Relaxed point defects in Ti4MoC4 (I4/m)

Each is one defect in a periodic cell, named by the atoms that it adds and removes. Nearby atoms may have rearranged, and its site needn't be the most stable one. Unless it was free, the lattice is the bulk crystal's, which may come from another functional.

Yb in place of one Ti atom (C32Mo8Ti31Yb), relaxed in r2SCAN:
72
Lattice="-6.8032 6.8032 0 -6.8032 -6.8032 0 6.8032 0 8.6843" pbc="T T T"
Mo -6.788 -6.784 0
C -7.501 -4.803 0
Yb -5.312 -4.058 0
Ti -8.078 -2.659 0
C -6.161 -1.931 0
Ti -10.937 -1.338 0
Ti -4.157 -1.24 0
C -8.826 -0.683 0
C -2.028 -0.663 0
Mo -6.818 0.022 0
C -11.556 0.569 0
C -4.783 0.688 0
Ti -9.457 1.246 0
Ti -2.66 1.298 0
C -7.487 2.044 0
Ti -5.524 2.666 0
Ti -8.108 4.149 0
C -6.145 4.772 0
Ti -4.686 -6.085 2.199
Mo -3.408 -3.401 2.246
C -8.175 -2.738 2.174
C -1.379 -2.733 2.166
Ti -6.073 -2.094 2.216
C -4.07 -1.369 2.172
Ti -8.917 -0.748 2.177
Ti -2.12 -0.74 2.167
Ti -4.69 0.744 2.168
C -9.541 1.37 2.175
C -2.733 1.374 2.171
Ti -7.556 2.114 2.162
Ti -0.732 2.114 2.169
C -5.432 2.735 2.156
Mo -3.4 3.397 2.187
Ti -6.067 4.687 2.163
C -4.068 5.418 2.176
C -5.413 -4.057 2.291
Ti -2.658 -5.522 4.35
Ti -1.298 -2.664 4.331
C 0.66 -2.026 4.324
Ti -4.144 -1.287 4.345
C -8.83 -0.669 4.345
C -2.027 -0.669 4.339
Mo -6.809 -0.004 4.341
Mo -0.005 -0.004 4.344
C -4.78 0.659 4.329
Ti -2.658 1.281 4.334
C -7.476 2.018 4.333
Ti -5.53 2.655 4.3
Ti -4.144 5.516 4.339
Ti -5.53 -4.149 4.384
C -6.144 -2.026 4.361
C 2.023 0.659 4.356
C -0.673 2.018 4.352
Ti -1.298 4.139 4.353
C -5.413 2.747 6.393
Mo -3.408 3.402 6.438
C -2.733 -5.429 6.513
Ti -0.732 -4.689 6.516
Mo -3.4 -3.406 6.497
C -1.372 -2.738 6.51
Ti -6.067 -2.116 6.521
Ti 0.73 -2.094 6.468
C -4.068 -1.385 6.508
C 2.733 -1.369 6.513
Ti -2.114 -0.748 6.507
Ti -4.686 0.718 6.485
Ti 2.113 0.744 6.516
C -2.738 1.37 6.509
Ti -0.753 2.114 6.523
C 1.371 2.735 6.528
C -1.379 4.071 6.518
Ti -2.12 6.063 6.518

Yb in place of one Mo atom (C32Mo7Ti32Yb), relaxed in r2SCAN:
72
Lattice="-6.8032 6.8032 0 -6.8032 -6.8032 0 6.8032 0 8.6843" pbc="T T T"
C -7.502 -4.661 0.001
Ti -5.499 -4.085 0.001
Ti -8.104 -2.628 0.001
C -6.146 -2.017 0.001
Ti -10.886 -1.299 0.001
Ti -4.17 -1.302 0.001
C -8.819 -0.652 0.001
C -2.137 -0.699 0.001
Mo -6.8 0.001 0.001
Yb 0.004 0.002 0.007
C -11.462 0.704 0.001
C -4.78 0.656 0.001
Ti -9.43 1.307 0.001
Ti -2.713 1.303 0.001
C -7.453 2.022 0.001
Ti -5.495 2.632 0.001
Ti -8.099 4.088 0.001
C -6.098 4.664 0.001
Ti -4.641 -6.045 2.155
C -5.426 -4.066 2.165
Mo -3.398 -3.399 2.198
C -8.181 -2.711 2.182
C -1.37 -2.733 2.164
Ti -6.061 -2.104 2.184
C -4.087 -1.38 2.182
Ti -2.155 -0.754 2.155
Ti -8.905 -0.737 2.184
Ti -4.694 0.74 2.184
C -9.512 1.383 2.182
C -2.732 1.376 2.164
Ti -7.538 2.108 2.184
Ti -0.752 2.161 2.155
C -5.418 2.715 2.182
Mo -3.398 3.403 2.198
Ti -6.044 4.646 2.155
C -4.064 5.431 2.164
Mo 0.003 0.002 4.241
Ti -2.655 -5.515 4.349
Ti -5.514 -4.143 4.337
Ti -1.283 -2.656 4.336
C -6.135 -2.025 4.35
C 0.668 -2.025 4.338
Ti -4.142 -1.284 4.35
C -8.826 -0.663 4.35
C -2.023 -0.663 4.338
C -4.773 0.667 4.35
C 2.03 0.667 4.337
Ti -2.655 1.288 4.337
C -7.465 2.028 4.35
C -0.662 2.028 4.337
Ti -5.514 2.66 4.35
Ti -1.283 4.147 4.35
Ti -4.141 5.519 4.337
Mo -6.8 0.002 4.444
C -2.732 -5.427 6.522
Ti -0.752 -4.643 6.532
Mo -3.398 -3.4 6.489
C -1.379 -2.712 6.505
Ti -6.044 -2.156 6.532
Ti 0.742 -2.104 6.502
C -4.064 -1.372 6.523
C 2.717 -1.38 6.505
Ti -2.102 -0.737 6.503
Ti 2.109 0.74 6.502
Ti -4.641 0.758 6.532
C -2.71 1.384 6.505
Ti -0.735 2.108 6.503
C -5.426 2.737 6.522
C 1.386 2.715 6.505
Mo -3.398 3.404 6.489
C -1.371 4.07 6.523
Ti -2.154 6.049 6.532

Yb in place of one C atom (C31Mo8Ti32Yb), relaxed in r2SCAN:
72
Lattice="-6.8032 6.8032 0 -6.8032 -6.8032 0 6.8032 0 8.6843" pbc="T T T"
C -7.48 -4.718 0
Ti -5.369 -4.331 0
Ti -9.049 -3.016 0
Yb -6.917 -2.334 0
Ti -10.987 -1.269 0
Ti -4.041 -1.257 0
C -8.772 -0.75 0
C -2.039 -0.701 0
Mo -0.023 -0.004 0
Mo -6.783 0.232 0
C -11.56 0.643 0
C -4.76 0.686 0
Ti -2.673 1.229 0
Ti -9.443 1.268 0
C -7.452 2.083 0
Ti -5.427 2.735 0
Ti -8.065 4.146 0
C -6.129 4.786 0
C -8.117 -2.712 2.121
Ti -8.876 -0.745 2.145
Ti -4.652 -6.076 2.187
C -5.416 -4.044 2.153
Mo -3.396 -3.394 2.161
C -1.358 -2.723 2.178
C -4.041 -1.362 2.183
Ti -2.083 -0.728 2.179
Ti -4.673 0.733 2.183
C -9.508 1.375 2.162
C -2.72 1.367 2.197
Ti -7.523 2.137 2.181
Ti -0.717 2.135 2.159
C -5.42 2.742 2.172
Mo -3.422 3.389 2.245
Ti -6.053 4.71 2.171
C -4.063 5.447 2.18
Ti -5.991 -2.052 2.392
Ti -2.636 -5.51 4.333
Ti -1.278 -2.655 4.338
C 0.701 -2.029 4.289
C -8.798 -0.658 4.33
Mo 0.019 0.025 4.314
C 2.054 0.681 4.33
C -7.448 2.04 4.344
C -0.645 2.04 4.341
Ti -5.491 2.658 4.331
Ti -1.278 4.148 4.346
Ti -4.092 5.537 4.314
Ti -5.491 -4.145 4.354
C -6.102 -2.029 4.395
Ti -4.092 -1.267 4.371
C -1.995 -0.658 4.355
Mo -6.784 0.025 4.371
C -4.749 0.681 4.354
Ti -2.636 1.293 4.351
Ti 0.813 -2.052 6.292
Mo -3.422 -3.414 6.439
C -2.72 -5.436 6.488
Ti -0.717 -4.669 6.525
Ti -6.053 -2.093 6.513
C -4.063 -1.356 6.504
C 2.762 -1.362 6.501
Ti -2.073 -0.745 6.539
Ti -4.652 0.727 6.498
Ti 2.13 0.733 6.502
C -2.705 1.375 6.522
Ti -0.72 2.137 6.503
C 1.384 2.742 6.512
C -5.416 2.76 6.531
Mo -3.396 3.409 6.523
C -1.358 4.08 6.507
Ti -2.083 6.075 6.505
C -1.314 -2.712 6.563
